Relaxed structures from a DFT study of interstitial H near the interface of amorphous HfO2 on amorphous InGaZnO4

They can include metastable forms and reference structures, such as a clean host or a free molecule. Learned potentials proposed many of the starting structures, and made any amorphous part.

A periodic cell (Ga20HHf40In20O160Zn20, charge +1), relaxed in r2SCAN:
261
Lattice="11 0 0 0 11 0 0 0 26.3517" pbc="T T T"
O 7.854 1.037 0.053
O 6.046 8.399 0.098
In 1.712 9.32 0.224
O 4.378 5.706 0.433
O 5.164 0.093 0.464
Ga 0.887 4.342 0.711
O 3.431 8.275 0.663
In 9.514 2.178 0.868
O 10.393 5.613 0.902
Zn 5.229 2.028 0.981
O 0.205 7.98 1.117
O 7.63 9.781 1.532
Zn 6.994 7.545 1.599
O 7.196 5.465 1.671
In 4.833 9.584 1.822
In 1.897 1.062 1.907
In 9.704 9.581 1.859
O 0.754 10.312 1.855
O 0.767 2.861 1.986
O 1.849 5.375 1.993
Zn 7.262 0.608 2.061
O 3.67 2.184 2.205
In 3.634 6.623 2.183
Ga 9.002 5.54 2.254
O 8.797 7.484 2.324
O 6.608 2.451 2.354
Ga 0.656 6.787 2.469
O 9.243 0.896 2.644
O 9.229 3.69 2.64
Zn 6.154 4.251 2.807
O 5.356 7.767 2.776
O 3.214 10.473 2.848
Zn 2.97 3.802 2.922
O 1.991 7.842 3.139
O 5.865 10.883 3.415
O 4.522 4.939 3.486
Ga 1.626 9.636 3.581
Zn 4.255 0.973 3.717
O 10.471 5.958 3.655
Zn 8.129 2.49 3.817
In 0.121 3.875 3.776
O 10.34 9.338 3.937
O 1.239 0.664 4.09
O 7.674 6.012 4.509
In 9.132 7.644 4.524
In 10.209 0.432 4.587
O 2.011 4.026 4.611
In 5.794 7.186 4.729
Ga 6.851 10.405 4.865
O 3.686 6.871 5.019
O 7.283 8.668 5.009
O 6.822 3.257 5.088
O 8.2 0.69 5.247
O 10.227 2.692 5.205
O 3.775 1.771 5.407
O 2.081 9.487 5.45
In 3.647 4.852 5.587
Ga 7.287 4.838 5.87
In 2.04 0.685 6.077
Zn 5.467 2.186 6.091
Ga 3.025 8.085 6.178
O 5.659 5.62 6.335
O 6.021 0.132 6.369
O 9.938 7.597 6.477
O 10.993 10.828 6.51
O 4.768 8.55 6.775
Zn 0.401 8.887 6.761
Ga 10.661 3.159 6.932
Ga 7.79 1.034 7.088
O 8.361 4.965 7.369
O 0.094 4.866 7.456
O 1.836 7.555 7.468
Ga 4.901 10.221 7.519
O 1.027 2.021 7.612
O 3.262 4.569 7.632
Ga 9.764 6.189 7.599
Zn 5.64 7.034 7.695
O 3.172 10.841 7.732
O 9.233 2.243 7.761
O 6.495 2.273 7.761
Zn 1.746 5.73 8.126
O 8.523 10.716 8.153
In 10.471 0.524 8.459
O 7.277 7.346 8.664
In 7.821 3.534 8.893
O 0.614 9.673 8.882
Zn 2.136 2.462 9.073
O 5.778 10.491 9.098
Ga 4.243 4.642 9.275
O 4.598 6.548 9.257
O 10.282 6.797 9.334
In 7.595 9.271 9.256
Ga 2.402 10.127 9.27
Zn 5.586 1.481 9.493
O 4 2.774 9.572
O 6.147 4.536 10.012
O 3.663 9.036 10.037
O 2.497 5.56 10.144
Ga 10.91 8.44 10.074
O 2.115 0.6 10.303
O 7.298 2.027 10.371
O 9.207 4.038 10.366
O 10.248 1.115 10.487
In 6.384 6.668 10.531
Ga 3.234 7.274 10.539
O 9.287 9.175 10.62
O 1.468 3.074 10.846
Ga 9.666 5.766 10.764
O 1.409 7.992 11.081
O 6.534 8.826 11.089
Ga 4.999 9.953 11.11
O 5.065 0.795 11.334
In 8.465 0.72 11.451
In 3.365 1.934 11.573
O 8.206 6.463 11.586
Zn 0.785 0.32 11.706
In 10.542 3.043 11.679
Zn 6.715 3.383 11.685
Ga 1.885 4.716 11.76
O 0.031 5.223 11.858
O 4.609 6.819 11.907
O 3.587 3.977 12.175
In 8.568 8.459 12.528
O 0.086 9.79 12.608
O 4.336 9.514 12.791
Ga 4.569 5.289 12.904
O 7.809 2.213 13.044
Ga 0.987 8.175 12.953
O 7.99 10.548 13.033
O 10.648 1.503 13.103
O 2.431 0.918 13.173
O 6.245 4.533 13.161
O 1.99 6.468 13.307
O 10.335 7.346 13.361
H 8.389 2.891 13.468
O 1.148 3.8 13.51
Zn 5.52 8.239 13.489
Zn 7.821 5.772 13.767
O 7.236 7.604 13.83
O 9.321 4.44 13.963
Zn 10.172 10.668 14.003
Hf 0.086 5.553 14.099
Zn 3.217 10.273 14.098
Hf 1.305 2.04 14.448
O 1.834 8.72 14.611
Hf 7.292 0.823 14.711
O 4.245 5.437 14.728
O 5.544 2.157 15.081
Hf 2.929 7.021 15.212
O 4.653 8.109 15.285
Hf 5.64 4.145 15.41
O 8.854 10.753 15.448
O 0.556 0.211 15.457
O 8.308 2.247 15.747
O 7.298 5.138 15.707
O 5.965 10.717 15.747
O 2.764 2.501 15.809
O 1.562 5.569 15.764
O 10.971 2.7 15.89
O 10.114 5.919 15.904
O 3.211 10.665 15.988
Hf 9.135 4.162 16.19
Hf 4.423 1.166 16.535
Hf 9.91 1.061 16.588
Hf 1.273 9.66 16.693
Hf 5.781 8.897 16.772
O 7.476 7.947 16.92
O 2.347 7.777 17.065
O 10.756 8.185 17.093
O 5.32 4.195 17.324
Hf 0.539 6.331 17.407
Hf 1.713 3.275 17.467
O 10.839 4.251 17.628
O 10.464 10.53 17.814
O 5.039 7.308 17.899
O 5.797 1.393 18.008
O 8.269 4.522 17.974
Hf 6.742 6.015 18.133
Hf 9.005 8.682 18.125
O 3.417 2.203 18.234
O 9.287 1.905 18.305
O 2.213 10.198 18.317
O 2.07 5.077 18.511
O 5.051 9.846 18.483
O 7.929 10.334 18.535
O 0.976 1.911 18.645
Hf 3.512 8.422 19.002
Hf 5.175 3.139 19.141
O 8.095 7.107 19.186
Hf 9.802 3.71 19.307
O 10.562 6.061 19.295
Hf 9.65 0.345 19.647
Hf 6.279 0.186 19.721
Hf 2.517 0.769 19.679
O 5.83 5.203 19.685
O 1.638 7.712 19.656
O 9.951 8.88 19.956
O 6.807 2.427 20.137
O 4.519 1.214 20.344
Hf 1.364 5.708 20.347
O 0.5 0.101 20.599
O 8.63 4.716 20.559
O 4.241 7.531 20.638
O 2.97 9.861 20.587
O 0.408 3.976 20.704
O 9.674 2.133 20.76
O 4.125 3.777 20.773
O 8.075 0.116 20.899
Hf 9.239 6.642 20.909
Hf 0.771 9.057 21.025
O 2.241 1.941 21.361
O 5.954 9.874 21.417
Hf 4.654 5.663 21.577
Hf 7.48 3.482 21.711
O 0.149 6.977 21.725
O 7.879 7.795 21.834
Hf 0.359 2.191 21.869
O 2.525 5.878 21.966
Hf 4.162 9.181 22.243
Hf 4.09 2.286 22.307
O 6.501 5.165 22.271
Hf 7.877 9.741 22.385
O 2.062 8.637 22.586
O 10.047 9.518 22.554
O 4.006 0.18 22.821
O 6.12 2.367 22.855
O 8.957 5.654 22.867
O 5.073 7.356 23.075
O 8.656 2.894 23.25
O 4.139 4.252 23.199
O 0.597 0.784 23.447
Hf 1.522 6.912 23.438
O 0.373 3.366 23.505
Hf 7.234 6.7 23.541
O 8.493 0.087 24.001
O 7.241 8.729 24.107
O 3.23 2.078 24.268
Hf 9.68 4.395 24.329
Hf 10.378 10.393 24.359
O 3.938 9.238 24.497
O 6.1 0.273 24.556
Hf 7.266 1.979 24.58
O 0.083 5.996 24.599
O 2.951 6.315 24.69
Hf 4.103 0.215 24.854
O 5.877 5.811 24.87
O 0.597 8.609 24.876
Hf 1.186 2.045 24.998
Hf 4.013 4.335 25.169
O 8.469 6.32 25.273
Hf 4.573 7.405 25.31
O 8.245 3.571 25.628
O 5.562 3.025 25.69
Hf 7.265 10.006 25.778
O 10.765 0.799 25.906
O 10.749 3.35 25.921
Hf 10.148 7.258 25.866
O 9.287 9.232 25.899
O 2.268 3.671 25.999
O 2.365 0.382 26.11
Zn 6.934 4.892 26.208

A periodic cell (Ga20HHf40In20O160Zn20, charge -1), relaxed in r2SCAN:
261
Lattice="11 0 0 0 11 0 0 0 26.3517" pbc="T T T"
O 7.913 1.065 0.068
O 6.059 8.392 0.135
In 1.735 9.312 0.248
O 4.377 5.698 0.432
O 5.215 0.084 0.471
Ga 0.851 4.337 0.71
O 3.445 8.258 0.671
O 10.353 5.577 0.829
In 9.583 2.116 0.921
Zn 5.243 2.026 1.012
O 0.201 7.937 1.149
O 7.632 9.793 1.544
Zn 6.932 7.441 1.615
O 7.158 5.392 1.7
In 4.875 9.556 1.824
In 1.885 1.049 1.883
In 9.686 9.512 1.881
O 0.745 10.278 1.868
O 0.722 2.826 1.963
O 1.814 5.358 2.009
Zn 7.279 0.605 2.096
O 3.649 2.177 2.199
Ga 8.992 5.496 2.178
In 3.639 6.576 2.195
O 8.739 7.421 2.32
O 6.609 2.409 2.389
Ga 0.66 6.785 2.528
O 9.217 3.66 2.61
O 9.258 0.862 2.687
O 5.327 7.73 2.826
O 3.228 10.489 2.772
Zn 2.962 3.786 2.936
Zn 6.201 4.189 2.987
O 2.013 7.834 3.147
O 5.84 10.851 3.413
O 4.505 4.886 3.502
Ga 1.694 9.648 3.546
O 10.436 5.923 3.635
Zn 4.252 0.974 3.713
In 0.077 3.833 3.768
Zn 8.184 2.447 3.886
O 10.248 9.246 3.944
O 1.213 0.629 4.08
In 9.039 7.561 4.541
In 10.187 0.322 4.603
O 1.952 3.962 4.6
O 7.573 5.947 4.614
In 5.706 7.11 4.81
Ga 6.789 10.336 4.877
O 6.77 3.232 5.041
O 3.602 6.729 5.024
O 7.206 8.599 5.007
O 10.101 2.652 5.156
O 8.158 0.599 5.258
O 3.749 1.785 5.403
O 2.224 9.519 5.351
In 3.569 4.718 5.659
Ga 7.202 4.75 5.975
In 2.04 0.594 6.076
Zn 5.454 2.097 6.126
Ga 2.94 8.021 6.097
O 5.901 0.036 6.348
O 5.537 5.475 6.407
O 9.803 7.496 6.513
O 10.973 10.696 6.492
O 4.696 8.392 6.757
Ga 10.6 3.082 6.891
Zn 0.249 8.782 6.86
Ga 7.79 0.92 7.101
O 1.711 7.489 7.323
O 0.026 4.789 7.429
O 0.996 1.941 7.459
O 8.296 4.851 7.453
Ga 4.8 10.079 7.497
Ga 9.687 6.087 7.646
O 6.566 2.203 7.705
O 3.096 4.424 7.714
O 9.238 2.135 7.762
Zn 5.411 6.869 7.802
O 3.071 10.677 7.758
Zn 1.674 5.732 8.141
O 8.489 10.554 8.106
In 10.449 0.429 8.455
Zn 2.233 2.803 8.624
O 7.061 7.25 8.72
O 0.504 9.529 8.842
In 7.886 3.379 9.017
O 5.73 10.344 9.034
O 4.094 2.494 9.222
In 7.503 9.155 9.27
Ga 2.295 9.948 9.323
Zn 5.612 1.28 9.408
O 4.434 6.249 9.352
O 10.149 6.731 9.39
Ga 4.408 4.349 9.487
O 3.657 8.844 9.926
O 6.254 4.408 10.066
O 1.93 5.813 10.093
Ga 10.785 8.399 10.144
O 10.094 0.936 10.409
O 7.22 1.859 10.357
O 2.111 0.275 10.505
O 1.478 2.884 10.452
O 9.136 3.924 10.594
In 6.228 6.575 10.609
Ga 3.061 7.195 10.617
O 9.156 9.116 10.674
Ga 9.586 5.67 10.827
O 1.343 8.203 11.103
O 6.395 8.777 11.144
Ga 4.831 9.867 11.107
O 5.005 0.693 11.282
In 3.277 1.854 11.281
O 3.731 4.07 11.284
Ga 1.617 4.466 11.32
In 8.389 0.526 11.419
Zn 0.59 0.632 11.61
O 8.108 6.451 11.567
Zn 6.544 3.139 11.788
O 4.41 6.733 11.945
O 10.934 5.156 12.024
In 8.439 8.364 12.59
O 0.109 10.062 12.646
In 9.663 3.314 12.658
Ga 4.032 5.103 12.842
O 4.048 9.485 12.764
O 7.916 2.078 12.933
O 0.123 1.901 13.018
Ga 1.022 8.509 12.976
O 2.13 4.314 13.215
O 5.78 4.313 13.16
O 8.12 10.457 13.166
O 2.787 1.384 13.318
O 10.342 7.556 13.311
O 2.005 6.918 13.405
Zn 5.287 8.204 13.409
H 8.599 4.705 13.497
Zn 7.265 5.681 13.648
O 6.99 7.544 13.784
Hf 0.324 5.866 14.058
Zn 3.194 10.577 14.09
Zn 10.091 10.44 14.156
Hf 1.564 2.635 14.276
O 10.723 3.973 14.484
O 4.2 5.697 14.644
Hf 7.466 0.999 14.729
O 1.867 8.973 14.752
O 5.853 2.27 15.172
Hf 2.995 7.295 15.249
O 4.705 8.346 15.339
Hf 5.293 4.188 15.449
O 0.422 10.995 15.451
O 8.73 2.428 15.603
O 7.138 5.106 15.602
O 8.857 10.887 15.642
O 1.635 5.778 15.728
O 3.394 3.075 15.81
O 10.09 6.17 15.75
O 6.062 10.849 15.765
Hf 9.058 4.449 16.026
O 3.237 10.957 16
O 0.883 2.292 16.154
Hf 4.605 1.281 16.537
Hf 10.151 1.191 16.571
Hf 1.323 9.759 16.724
Hf 5.889 9.051 16.785
O 7.572 8.079 16.894
O 10.811 8.281 17.148
O 2.426 7.905 17.151
Hf 0.529 6.383 17.331
O 5.4 4.344 17.433
O 10.879 4.276 17.38
Hf 1.924 3.352 17.526
O 8.36 4.684 17.873
O 5.118 7.43 17.908
O 10.527 10.665 17.919
O 5.924 1.492 18.083
Hf 6.713 6.096 18.143
Hf 9.058 8.791 18.144
O 3.513 2.193 18.239
O 9.398 2.013 18.288
O 2.298 10.344 18.363
O 2.071 5.212 18.479
O 5.125 9.953 18.521
O 7.975 10.422 18.627
O 1.104 2.217 18.93
Hf 3.544 8.556 19.013
Hf 5.274 3.219 19.192
Hf 9.921 3.836 19.195
O 10.604 6.078 19.217
O 8.111 7.208 19.172
Hf 9.658 0.507 19.659
Hf 2.578 0.878 19.725
O 5.859 5.326 19.737
O 1.674 7.835 19.714
Hf 6.338 0.26 19.776
O 9.983 8.829 20.001
O 6.884 2.542 20.206
Hf 1.407 5.828 20.33
O 4.588 1.299 20.4
O 8.656 4.797 20.423
O 0.487 0.188 20.628
O 4.274 7.617 20.645
O 3.017 9.955 20.642
O 9.687 2.302 20.747
O 4.149 3.84 20.771
O 0.431 4.127 20.754
Hf 9.268 6.704 20.838
O 8.129 0.199 20.981
Hf 0.772 9.146 21.06
O 2.303 1.987 21.477
O 6.01 9.906 21.452
Hf 4.699 5.73 21.574
Hf 7.677 3.579 21.744
O 0.166 7.004 21.721
Hf 0.4 2.317 21.852
O 7.951 7.803 21.881
O 2.571 5.936 21.955
Hf 4.173 2.351 22.333
O 6.53 5.192 22.273
Hf 4.195 9.229 22.255
Hf 7.918 9.761 22.409
O 2.082 8.684 22.611
O 10.095 9.535 22.585
O 8.939 5.517 22.802
O 4.07 0.234 22.854
O 6.231 2.459 22.884
O 5.099 7.373 23.079
O 4.171 4.293 23.205
O 8.816 2.83 23.268
O 0.583 0.839 23.447
Hf 1.551 6.938 23.417
O 0.467 3.429 23.525
Hf 7.26 6.694 23.546
O 8.53 0.091 24.032
O 7.24 8.755 24.124
O 3.293 2.134 24.322
Hf 9.702 4.424 24.35
Hf 10.421 10.419 24.381
O 3.991 9.266 24.509
O 6.145 0.319 24.576
Hf 7.367 1.985 24.554
O 0.111 6.027 24.575
O 2.965 6.337 24.69
Hf 4.15 0.243 24.877
O 5.909 5.846 24.896
O 0.625 8.636 24.902
Hf 1.21 2.062 24.984
Hf 3.986 4.337 25.17
O 8.531 6.37 25.193
Hf 4.596 7.413 25.306
O 8.197 3.647 25.55
O 5.549 3.08 25.761
Hf 7.28 10.023 25.799
O 10.835 0.78 25.941
O 10.727 3.308 25.913
Hf 10.176 7.277 25.85
O 9.307 9.244 25.921
O 2.24 3.702 26.009
O 2.401 0.374 26.114
Zn 6.773 4.761 26.272

A periodic cell (Ga20HHf40In20O160Zn20, charge -1), relaxed in r2SCAN:
261
Lattice="11 0 0 0 11 0 0 0 26.3517" pbc="T T T"
O 7.842 1.017 0.068
O 6.014 8.361 0.136
In 1.703 9.281 0.23
O 4.335 5.68 0.445
O 5.163 0.052 0.457
Ga 0.839 4.316 0.709
O 3.409 8.234 0.686
In 9.503 2.131 0.892
O 10.335 5.557 0.862
Zn 5.227 1.99 1.009
O 0.185 7.924 1.133
O 7.6 9.755 1.549
Zn 6.934 7.46 1.632
O 7.137 5.392 1.73
In 4.839 9.536 1.827
In 1.868 1.024 1.885
In 9.671 9.522 1.874
O 0.732 10.262 1.852
O 0.723 2.812 1.959
O 1.803 5.341 1.994
Zn 7.261 0.576 2.092
O 3.638 2.141 2.185
Ga 8.967 5.49 2.218
In 3.629 6.558 2.237
O 8.751 7.425 2.313
O 6.609 2.393 2.361
Ga 0.64 6.759 2.5
O 9.202 3.643 2.619
O 9.252 0.836 2.653
O 5.327 7.723 2.835
O 3.207 10.458 2.794
Zn 2.928 3.75 2.902
Zn 6.191 4.161 2.998
O 1.982 7.807 3.146
O 5.831 10.841 3.402
O 4.478 4.836 3.483
Ga 1.651 9.615 3.547
O 10.43 5.912 3.638
Zn 4.24 0.955 3.713
In 0.075 3.823 3.753
Zn 8.17 2.43 3.873
O 10.29 9.259 3.935
O 1.226 0.625 4.072
In 9.086 7.572 4.547
In 10.211 0.341 4.594
O 1.946 3.947 4.578
O 7.619 5.97 4.596
In 5.752 7.143 4.824
Ga 6.814 10.354 4.851
O 6.77 3.259 5.008
O 3.632 6.738 4.972
O 7.261 8.626 4.992
O 8.184 0.625 5.228
O 10.142 2.643 5.165
O 3.773 1.779 5.399
O 2.172 9.481 5.362
In 3.6 4.715 5.588
Ga 7.248 4.764 5.953
In 2.066 0.594 6.065
Zn 5.471 2.105 6.146
Ga 2.975 8.005 6.077
O 5.934 0.05 6.317
O 5.588 5.503 6.372
O 9.882 7.513 6.507
O 0.002 10.726 6.495
O 4.746 8.368 6.718
Zn 0.327 8.808 6.837
Ga 10.688 3.096 6.88
Ga 7.863 0.941 7.077
O 8.382 4.855 7.398
O 1.784 7.508 7.357
O 1.068 1.951 7.479
O 0.091 4.798 7.454
Ga 4.861 10.06 7.45
O 3.131 4.435 7.602
Ga 9.753 6.101 7.638
O 6.656 2.221 7.668
O 3.128 10.643 7.707
O 9.324 2.145 7.751
Zn 5.461 6.847 7.804
Zn 1.77 5.728 8.106
O 8.553 10.59 8.105
In 10.515 0.449 8.468
Zn 2.354 2.846 8.576
O 7.122 7.295 8.685
O 0.557 9.542 8.859
In 8.024 3.385 8.992
O 5.788 10.326 8.979
O 4.216 2.517 9.09
In 7.565 9.19 9.264
Ga 2.362 9.959 9.28
Zn 5.69 1.252 9.371
O 4.516 6.188 9.365
O 10.168 6.748 9.402
Ga 4.655 4.294 9.495
O 6.5 4.534 9.928
O 3.677 8.821 9.925
O 2.071 5.75 10.081
Ga 10.82 8.411 10.151
O 7.237 1.939 10.342
O 2.181 0.348 10.395
O 10.136 1.008 10.421
O 1.69 2.947 10.469
O 9.266 3.942 10.595
In 6.32 6.62 10.583
Ga 3.09 7.19 10.633
O 9.204 9.157 10.689
Ga 9.574 5.717 10.848
O 1.341 8.127 11.148
O 6.428 8.761 11.123
Ga 4.854 9.816 11.137
O 5.075 0.619 11.223
In 3.413 1.842 11.274
Ga 1.524 4.533 11.313
In 8.402 0.639 11.424
O 4.477 3.739 11.357
Zn 0.689 0.711 11.53
O 8.138 6.488 11.662
Zn 6.521 3.244 11.764
O 4.429 6.684 11.938
O 10.955 5.229 12.045
In 8.431 8.541 12.638
O 0.268 10.15 12.627
In 9.742 3.345 12.669
Ga 4.242 5.022 12.775
O 4.016 9.409 12.751
O 7.996 2.204 12.923
O 2.489 4.217 12.911
Ga 0.987 8.512 13.013
O 0.196 1.905 13.111
O 7.973 10.58 13.118
O 2.866 1.265 13.304
O 6.037 4.484 13.292
O 10.265 7.678 13.36
Zn 5.255 8.136 13.431
O 1.804 6.857 13.508
Zn 7.44 5.861 13.722
O 7.016 7.694 13.848
O 9.107 4.864 13.983
Zn 10.752 0.063 14.139
H 0.352 4.038 14.084
Hf 1.889 2.738 14.191
Hf 0.03 5.932 14.152
Zn 3.24 10.473 14.184
O 4.117 5.617 14.62
Hf 7.691 1.011 14.715
O 1.808 8.972 14.825
O 6.027 2.348 15.181
Hf 2.87 7.168 15.253
O 4.595 8.226 15.308
O 9.316 0.117 15.433
Hf 5.367 4.253 15.422
O 0.877 0.228 15.725
O 8.909 2.537 15.662
O 3.443 3.006 15.698
O 7.028 5.356 15.835
O 1.511 5.628 15.753
O 0.84 2.667 15.886
O 10.046 6.129 15.943
O 6.43 10.894 15.855
O 3.84 10.757 16.014
Hf 8.892 4.484 16.175
Hf 4.803 1.356 16.524
Hf 10.401 1.392 16.71
Hf 5.668 9.168 16.708
Hf 1.098 9.609 16.831
O 7.346 8.135 16.947
O 2.245 7.753 17.155
O 10.649 8.184 17.227
Hf 1.94 3.354 17.421
O 5.269 4.305 17.42
Hf 0.5 6.327 17.428
O 10.731 4.179 17.466
O 4.934 7.43 17.889
O 10.434 10.602 17.887
O 8.159 4.609 18.016
O 5.952 1.495 18.139
Hf 6.561 6.131 18.073
O 3.506 2.215 18.2
Hf 8.884 8.735 18.156
O 9.286 1.95 18.337
O 2.281 10.209 18.283
O 1.035 1.91 18.462
O 2.006 5.125 18.513
O 5.069 9.917 18.582
O 7.901 10.396 18.681
Hf 3.47 8.476 19.011
Hf 5.218 3.236 19.212
O 8.008 7.149 19.161
Hf 9.754 3.786 19.253
O 10.518 6.004 19.269
Hf 9.552 0.428 19.649
Hf 2.539 0.793 19.627
O 5.727 5.335 19.714
O 1.588 7.75 19.712
Hf 6.256 0.209 19.812
O 9.885 8.769 20.013
O 6.812 2.563 20.258
O 4.517 1.267 20.378
Hf 1.312 5.729 20.374
O 8.597 4.78 20.536
O 0.427 0.135 20.567
O 2.926 9.926 20.612
O 0.416 3.96 20.655
O 4.19 7.601 20.68
O 9.626 2.218 20.782
O 4.067 3.817 20.783
Hf 9.18 6.703 20.85
O 8.04 0.173 21.015
Hf 0.692 9.098 21.049
O 2.22 1.934 21.334
O 5.93 9.87 21.489
Hf 4.617 5.709 21.576
O 0.084 6.928 21.742
Hf 7.557 3.567 21.804
Hf 0.335 2.204 21.851
O 7.857 7.78 21.894
O 2.488 5.896 21.977
Hf 4.077 2.311 22.311
O 6.438 5.187 22.286
Hf 4.108 9.19 22.258
Hf 7.84 9.739 22.433
O 1.999 8.648 22.593
O 10.036 9.503 22.575
O 3.98 0.197 22.839
O 6.111 2.424 22.908
O 8.848 5.513 22.883
O 5.024 7.357 23.107
O 4.088 4.262 23.207
O 8.686 2.815 23.325
O 0.563 0.774 23.44
Hf 1.475 6.914 23.442
O 0.366 3.364 23.501
Hf 7.193 6.673 23.577
O 8.475 0.044 24.045
O 7.195 8.711 24.148
O 3.213 2.09 24.286
Hf 9.636 4.378 24.378
Hf 10.364 10.378 24.383
O 3.894 9.238 24.52
O 6.085 0.262 24.555
Hf 7.247 1.968 24.599
O 0.036 5.988 24.59
O 2.898 6.314 24.707
Hf 4.086 0.214 24.864
O 5.837 5.792 24.899
O 0.571 8.591 24.894
Hf 1.156 2.031 24.982
Hf 3.96 4.317 25.17
O 8.442 6.331 25.272
Hf 4.531 7.388 25.328
O 5.518 3.024 25.731
O 8.178 3.585 25.652
Hf 7.232 9.99 25.805
O 10.76 0.768 25.916
O 10.708 3.299 25.919
Hf 10.114 7.24 25.877
O 9.267 9.215 25.929
O 2.215 3.665 25.994
O 2.344 0.358 26.106
Zn 6.781 4.795 26.287
